Relaxed structures from a DFT study of a Ga dangling bond (backed by two As and one O) near the interface of Al2O3 on Ga-terminated GaAs(001)

They can include metastable forms and reference structures, such as a clean host or a free molecule. Learned potentials proposed many of the starting structures, and made any amorphous part.

A reaction's end (Al56As48FGa56H2O95, net moment 1 μB), relaxed in HSE06:
258
Lattice="11.3358 0 0 0 11.3358 0 -0.0466 0.1965 31.2178" pbc="T T T"
Ga 8.607 8.764 0.084
O 1.71 3.973 0.191
Ga 2.552 8.77 0.224
Ga 8.17 2.727 0.25
Ga 5.84 5.513 0.312
Ga 0.212 11.166 0.449
Ga 5.253 0.425 0.488
H 0.819 3.862 0.561
Ga 2.957 2.792 1.068
As 9.868 4.21 1.383
As 1.241 7.102 1.474
As 7.103 7.264 1.486
As 4.095 10.007 1.699
As 9.858 10.022 1.747
As 6.948 1.44 1.86
As 4.367 4.463 1.942
As 1.351 1.319 2.014
Ga 8.522 5.714 2.89
Ga 5.611 8.56 3.008
Ga 11.13 2.876 3.114
Ga 2.696 5.866 3.077
Ga 11.304 8.493 3.052
Ga 8.428 0.032 3.21
Ga 5.699 2.951 3.32
Ga 2.833 11.292 3.338
As 1.33 4.312 4.456
As 7.161 4.41 4.546
As 9.864 7.095 4.457
As 4.196 7.192 4.508
As 6.994 9.923 4.536
As 4.223 1.491 4.633
As 9.825 1.457 4.614
As 1.328 9.882 4.596
Ga 11.285 5.716 5.919
Ga 5.628 5.762 5.915
Ga 8.446 8.502 5.919
Ga 5.639 0.047 6.002
Ga 2.736 2.925 5.955
Ga 8.461 2.925 6.001
Ga 2.792 8.538 5.998
Ga 11.273 11.356 5.976
As 4.207 4.333 7.335
As 1.348 1.468 7.373
As 7.041 1.495 7.394
As 9.885 4.326 7.391
As 1.354 7.123 7.378
As 7.024 7.137 7.384
As 9.855 9.933 7.359
As 4.194 9.98 7.396
Ga 2.773 0.061 8.805
Ga 5.592 2.907 8.787
Ga 11.271 2.884 8.795
Ga 2.8 5.734 8.774
Ga 8.443 5.719 8.802
Ga 5.616 8.569 8.802
Ga 11.279 8.552 8.803
Ga 8.47 11.388 8.768
As 4.195 1.478 10.206
As 9.861 1.456 10.217
As 1.374 4.31 10.159
As 7.016 4.308 10.224
As 4.182 7.169 10.216
As 9.844 7.15 10.212
As 1.361 9.976 10.236
As 7.05 9.996 10.185
Ga 8.406 2.841 11.634
Ga 2.751 2.893 11.583
Ga 11.306 5.737 11.561
Ga 5.613 5.769 11.625
Ga 8.436 8.583 11.624
Ga 5.642 11.399 11.603
Ga 11.292 0.073 11.66
Ga 2.777 8.569 11.688
As 9.896 4.291 12.928
As 4.147 4.33 12.958
As 4.257 10.015 13.05
As 6.993 1.44 13.11
As 1.377 1.515 13.063
As 1.329 7.108 13.06
As 6.982 7.237 13.056
As 9.877 9.959 13.058
Ga 8.489 5.743 14.243
Ga 2.89 0.148 14.44
Ga 5.487 2.933 14.405
Ga 11.275 2.968 14.444
Ga 2.779 5.686 14.453
Ga 11.307 8.573 14.502
Ga 8.434 11.299 14.498
Ga 5.542 8.592 14.606
As 6.988 4.432 15.579
As 9.867 1.479 15.8
As 9.828 7.037 15.823
As 1.58 9.957 15.781
As 3.995 7.179 15.907
As 4.115 1.639 15.993
As 1.351 4.308 15.957
As 7.082 9.947 16.086
Ga 8.22 2.884 16.891
Ga 0.224 0.191 16.971
Ga 5.618 5.809 17.052
Ga 5.815 0.397 17.226
Ga 0.156 5.98 17.319
Ga 8.198 8.02 17.339
Ga 2.374 2.722 17.603
Ga 2.639 8.583 17.684
O 6.991 1.779 17.889
O 0.895 7.683 17.9
H 5.03 4.732 18.049
O 6.658 7.159 17.95
O 1.288 1.236 18.181
O 11.165 10.414 18.427
O 8.701 3.692 18.453
O 4.308 8.402 18.64
O 4.791 11.228 18.69
Al 11.098 8.708 18.801
O 11.245 5.087 18.918
O 9.42 8.018 18.851
O 2.816 3.889 18.996
O 2.316 9.987 19.212
Al 7.539 2.447 19.497
Al 5.809 7.627 19.534
Al 1.117 11.294 19.547
Al 10.018 3.886 19.678
Al 4.017 9.757 19.782
Al 5.208 0.791 20.103
O 6.381 3.789 20.077
Al 4.38 4.053 20.063
Al 1.372 4.759 20.113
O 4.921 6.069 20.209
O 6.916 0.762 20.315
O 9.123 2.32 20.314
O 0.331 3.179 20.342
O 1.881 6.601 20.274
O 7.336 6.924 20.395
O 6.063 9.314 20.438
Al 8.875 7.702 20.568
O -0.025 8.605 20.575
O 4.348 2.235 20.675
Al 7.218 5.214 20.801
O 10.894 11.292 20.77
O 9.033 4.929 20.852
O 1.851 0.893 20.992
Al 3.466 6.698 21.029
O 8.732 9.382 21.095
O 3.828 8.45 21.156
Al 7.325 10.511 21.198
O 4.274 11.024 21.178
Al 9.731 1.133 21.347
O 3.09 4.666 21.263
Al 0.573 7.083 21.393
O 0.299 5.307 21.635
Al 10.399 9.807 21.575
Al 0.89 2.213 21.655
Al 3.384 1.195 21.807
O 9.884 7.154 22.033
O 8.558 0.252 22.218
Al 5.017 9.283 22.233
Al 9.984 5.283 22.377
O 6.743 5.223 22.518
O 10.76 1.857 22.609
O 2.159 2.755 22.798
O 6.463 10.337 22.832
O 3.542 6.563 22.902
Al 2.984 4.491 23.014
O 1.051 7.702 22.996
O 6.027 7.885 23.036
O 6.666 2.134 23.256
O 9.013 3.879 23.306
Al 5.381 6.199 23.326
O 10.743 9.698 23.31
O 3.98 0.876 23.448
Al 7.221 3.817 23.503
O 4.623 4.39 23.623
O 3.716 9.423 23.587
Al 7.65 0.365 23.743
Al 10.65 7.643 23.802
Al 2.647 7.936 23.767
Al 9.831 2.478 23.983
O 10.635 5.848 24.005
Al 7.123 8.881 24.079
O 1.483 0.7 24.253
Al 5.328 1.644 24.267
Al 3.073 10.913 24.439
O 2.027 4.455 24.532
Al 0.373 10.682 24.456
Al 1.531 2.583 24.584
O 8.23 10.207 24.554
O 8.77 7.828 24.656
O 8.75 1.416 24.818
O 11.156 3.103 24.931
O 1.757 9.713 25.001
O 6.804 4.239 25.148
O 5.276 6.303 25.081
O 6.414 0.517 25.193
Al 4.996 4.476 25.414
Al 10.874 4.82 25.369
O 2.319 7.206 25.444
O 4.677 2.668 25.517
O 11.015 8.197 25.542
Al 9.476 9.402 25.47
O 6.102 8.972 25.617
O 10.591 10.8 25.796
O 3.981 11.414 25.919
Al 2.246 5.483 25.973
Al 1.325 8.483 26.206
O 2.022 2.324 26.342
O 9.392 5.147 26.296
Al 5.845 7.351 26.338
Al 7.782 1.182 26.396
Al 5.642 10.547 26.355
Al 8.96 7.108 26.457
Al 3.689 1.743 26.582
Al 7.605 4.591 26.698
O 3.734 4.894 26.662
O 0.635 5.249 26.704
O 7.338 6.52 26.792
O 7.918 2.81 27.014
O 8.851 8.923 27.054
Al 10.528 11.129 27.524
O 6.655 0.198 27.591
O 4.605 7.245 27.591
Al 0.844 2.298 27.729
O 2.07 9.021 27.737
O 9.065 0.726 27.759
O 6.053 4.546 27.79
O 4.815 9.856 27.827
O 0.72 0.556 27.942
O 10.669 3.177 27.935
O 9.968 6.939 27.934
Al 10.397 5.188 28.045
O 4.317 1.692 28.203
Al 4.535 5.552 28.277
Al 9.017 2.66 28.399
Al 3.731 8.561 28.373
O 10.987 9.735 28.47
O 8.639 4.536 28.708
Al 9.633 8.588 28.681
Al 4.806 11.332 28.744
Al 1.397 10.367 28.89
O 1.844 2.848 29.077
Al 7.652 0.186 29.195
O 3.135 5.304 29.241
Al 6.975 4.867 29.276
O 2.998 11.295 29.268
Al 3.104 1.714 29.509
O 0.112 5.342 29.527
Al 1.696 4.574 29.675
O 5.735 6.061 29.721
O 8.369 9.936 29.677
O 8.219 1.889 29.827
O 3.49 8.466 30.045
O 5.967 11.474 30.062
O 9.685 7.829 30.34
F 10.855 1.103 30.369
O 1.168 10.131 30.684
O 6.928 4.235 30.912
O 3.895 1.943 31.046
Ga 10.695 6.354 31.046

A reaction's end (Al56As48FGa56HO95), relaxed in HSE06:
257
Lattice="11.3358 0 0 0 11.3358 0 -0.0466 0.1965 31.2178" pbc="T T T"
Ga 8.654 8.69 0.134
Ga 8.156 2.734 0.233
O 1.744 4.091 0.231
Ga 2.584 8.803 0.22
Ga 5.804 5.507 0.311
Ga 0.21 11.177 0.44
Ga 5.26 0.465 0.478
Ga 2.881 2.919 0.958
As 9.805 4.288 1.372
As 1.254 7.145 1.465
As 7.065 7.27 1.482
As 9.865 10.033 1.748
As 4.097 10.052 1.703
As 1.361 1.366 1.94
As 6.959 1.462 1.865
As 4.379 4.453 1.954
Ga 8.46 5.738 2.907
Ga 11.206 2.983 2.991
Ga 2.692 5.845 3.033
Ga 5.609 8.606 3.001
Ga 11.296 8.518 3.057
Ga 8.439 0.055 3.2
Ga 5.704 2.968 3.328
Ga 2.796 11.344 3.309
As 1.329 4.351 4.449
As 9.845 7.117 4.447
As 9.848 1.564 4.506
As 4.163 7.226 4.461
As 6.998 9.957 4.532
As 4.211 1.511 4.618
As 7.139 4.436 4.566
As 1.32 9.92 4.583
Ga 11.26 0.099 5.914
Ga 2.737 2.948 5.94
Ga 11.271 5.748 5.909
Ga 5.593 5.802 5.894
Ga 8.444 8.534 5.912
Ga 5.629 0.076 5.991
Ga 8.476 2.954 5.977
Ga 2.786 8.575 5.979
As 4.192 4.367 7.323
As 9.852 9.996 7.318
As 1.34 1.5 7.355
As 7.045 1.525 7.369
As 9.885 4.351 7.383
As 1.351 7.156 7.359
As 7.008 7.17 7.362
As 4.191 10.005 7.386
Ga 2.766 0.087 8.788
Ga 8.463 0.083 8.756
Ga 5.596 2.94 8.764
Ga 11.27 2.911 8.79
Ga 8.43 5.746 8.78
Ga 2.788 5.765 8.768
Ga 5.611 8.595 8.797
Ga 11.278 8.604 8.768
As 4.195 1.507 10.182
As 9.858 1.481 10.209
As 1.37 4.337 10.154
As 7.014 4.334 10.214
As 4.178 7.193 10.21
As 9.841 7.188 10.174
As 1.358 10.004 10.225
As 7.048 10.023 10.175
Ga 11.296 5.771 11.545
Ga 5.636 0.091 11.591
Ga 2.753 2.917 11.575
Ga 8.405 2.866 11.628
Ga 5.609 5.791 11.62
Ga 8.436 8.606 11.611
Ga 11.288 0.096 11.655
Ga 2.773 8.593 11.681
As 9.896 4.317 12.919
As 4.148 4.349 12.956
As 6.986 7.256 13.047
As 4.254 10.039 13.04
As 1.379 1.536 13.055
As 6.991 1.462 13.103
As 1.325 7.129 13.052
As 9.877 9.976 13.052
Ga 8.489 5.762 14.244
Ga 2.886 0.164 14.44
Ga 5.487 2.95 14.408
Ga 11.277 2.99 14.44
Ga 2.776 5.705 14.45
Ga 11.305 8.589 14.503
Ga 8.433 11.316 14.494
Ga 5.543 8.614 14.596
As 6.992 4.446 15.581
As 9.871 1.494 15.797
As 9.832 7.048 15.828
As 1.58 9.968 15.782
As 3.998 7.201 15.899
As 4.118 1.649 15.995
As 1.357 4.319 15.96
As 7.085 9.959 16.082
Ga 8.221 2.892 16.897
Ga 0.223 0.197 16.978
Ga 5.618 5.829 17.047
Ga 5.816 0.401 17.232
Ga 0.16 5.983 17.33
Ga 8.201 8.029 17.348
Ga 2.378 2.724 17.61
Ga 2.64 8.591 17.695
O 6.997 1.78 17.891
O 0.898 7.688 17.909
H 5.026 4.758 18.041
O 6.66 7.17 17.955
O 1.29 1.238 18.187
O 11.169 10.414 18.433
O 8.706 3.689 18.462
O 4.309 8.397 18.648
O 4.796 11.23 18.696
Al 11.1 8.709 18.815
O 11.251 5.081 18.925
O 9.422 8.019 18.86
O 2.826 3.886 19.004
O 2.321 9.986 19.217
Al 7.545 2.438 19.504
Al 5.811 7.621 19.547
Al 1.12 11.293 19.556
Al 10.026 3.877 19.687
Al 4.024 9.752 19.794
Al 5.212 0.787 20.115
O 6.383 3.781 20.081
Al 4.38 4.045 20.085
Al 1.376 4.755 20.13
O 4.919 6.06 20.224
O 6.921 0.755 20.322
O 9.132 2.307 20.315
O 1.881 6.597 20.29
O 0.339 3.173 20.352
O 7.341 6.911 20.4
O 6.069 9.307 20.445
Al 8.878 7.694 20.581
O -0.024 8.596 20.589
O 4.351 2.23 20.692
Al 7.226 5.201 20.809
O 10.899 11.28 20.781
O 9.039 4.916 20.862
O 1.855 0.888 20.999
Al 3.466 6.694 21.044
O 8.735 9.372 21.111
O 3.836 8.444 21.164
Al 7.329 10.503 21.209
O 4.279 11.018 21.185
O 3.082 4.654 21.277
Al 9.737 1.124 21.356
Al 0.57 7.074 21.412
O 0.299 5.297 21.648
Al 10.402 9.8 21.595
Al 0.895 2.208 21.669
Al 3.386 1.187 21.822
O 9.885 7.141 22.048
O 8.565 0.241 22.229
Al 5.023 9.27 22.25
Al 9.986 5.268 22.392
O 6.754 5.206 22.525
O 10.765 1.848 22.619
O 2.164 2.737 22.816
O 6.471 10.326 22.845
O 3.547 6.555 22.914
Al 2.983 4.478 23.032
O 1.051 7.685 23.016
O 6.039 7.873 23.039
O 6.672 2.11 23.268
O 9.017 3.858 23.312
Al 5.389 6.186 23.328
O 10.75 9.686 23.328
O 3.984 0.852 23.458
Al 7.227 3.795 23.509
O 4.63 4.377 23.62
O 3.721 9.405 23.601
Al 7.661 0.345 23.759
Al 10.65 7.625 23.827
Al 2.647 7.92 23.791
Al 9.837 2.461 23.998
O 10.631 5.829 24.021
Al 7.136 8.861 24.092
O 1.486 0.682 24.275
Al 5.335 1.614 24.279
O 2.025 4.44 24.55
Al 0.376 10.663 24.482
Al 3.076 10.895 24.454
Al 1.534 2.569 24.608
O 8.244 10.187 24.57
O 8.774 7.811 24.685
O 8.762 1.393 24.836
O 11.157 3.088 24.948
O 1.763 9.689 25.017
O 5.305 6.284 25.079
O 6.424 0.495 25.211
O 6.817 4.211 25.156
Al 5.01 4.455 25.407
Al 10.872 4.805 25.391
O 4.68 2.647 25.515
O 2.323 7.183 25.466
Al 9.479 9.379 25.507
O 11.021 8.173 25.568
O 6.115 8.954 25.625
O 10.6 10.773 25.829
O 3.99 11.396 25.928
Al 2.244 5.459 26.006
Al 1.333 8.462 26.228
O 9.393 5.131 26.324
Al 5.859 7.33 26.341
Al 7.794 1.15 26.416
O 2.027 2.308 26.365
Al 5.648 10.524 26.368
Al 8.964 7.091 26.498
Al 3.698 1.728 26.594
O 3.754 4.87 26.636
Al 7.609 4.564 26.71
O 0.626 5.235 26.724
O 7.342 6.499 26.818
O 7.93 2.779 27.03
O 8.875 8.899 27.097
O 4.615 7.234 27.581
Al 10.541 11.093 27.561
O 6.679 11.49 27.607
O 9.073 0.686 27.796
Al 0.858 2.286 27.769
O 6.046 4.522 27.786
O 2.083 9.009 27.754
O 4.822 9.838 27.838
O 0.732 0.534 27.962
O 10.674 3.159 27.969
O 9.951 6.909 27.988
Al 10.4 5.163 28.082
O 4.342 1.667 28.209
Al 4.508 5.537 28.25
Al 9.02 2.638 28.422
Al 3.743 8.536 28.381
O 11.008 9.701 28.51
O 8.625 4.508 28.732
Al 9.663 8.542 28.751
Al 4.825 11.309 28.763
Al 1.419 10.358 28.903
O 1.864 2.833 29.104
O 3.037 5.372 29.106
Al 7.686 11.46 29.209
Al 6.95 4.852 29.273
O 3.021 11.284 29.292
Al 3.129 1.709 29.521
O 0.098 5.336 29.569
O 5.688 6.028 29.719
O 8.415 9.842 29.706
O 8.217 1.863 29.847
Al 1.713 4.567 29.773
O 3.525 8.469 30.06
O 5.998 11.436 30.079
F 10.787 1.03 30.333
O 9.782 7.721 30.458
O 1.183 10.137 30.698
O 6.914 4.239 30.917
O 3.931 1.964 31.046
Ga 10.855 6.249 31.119
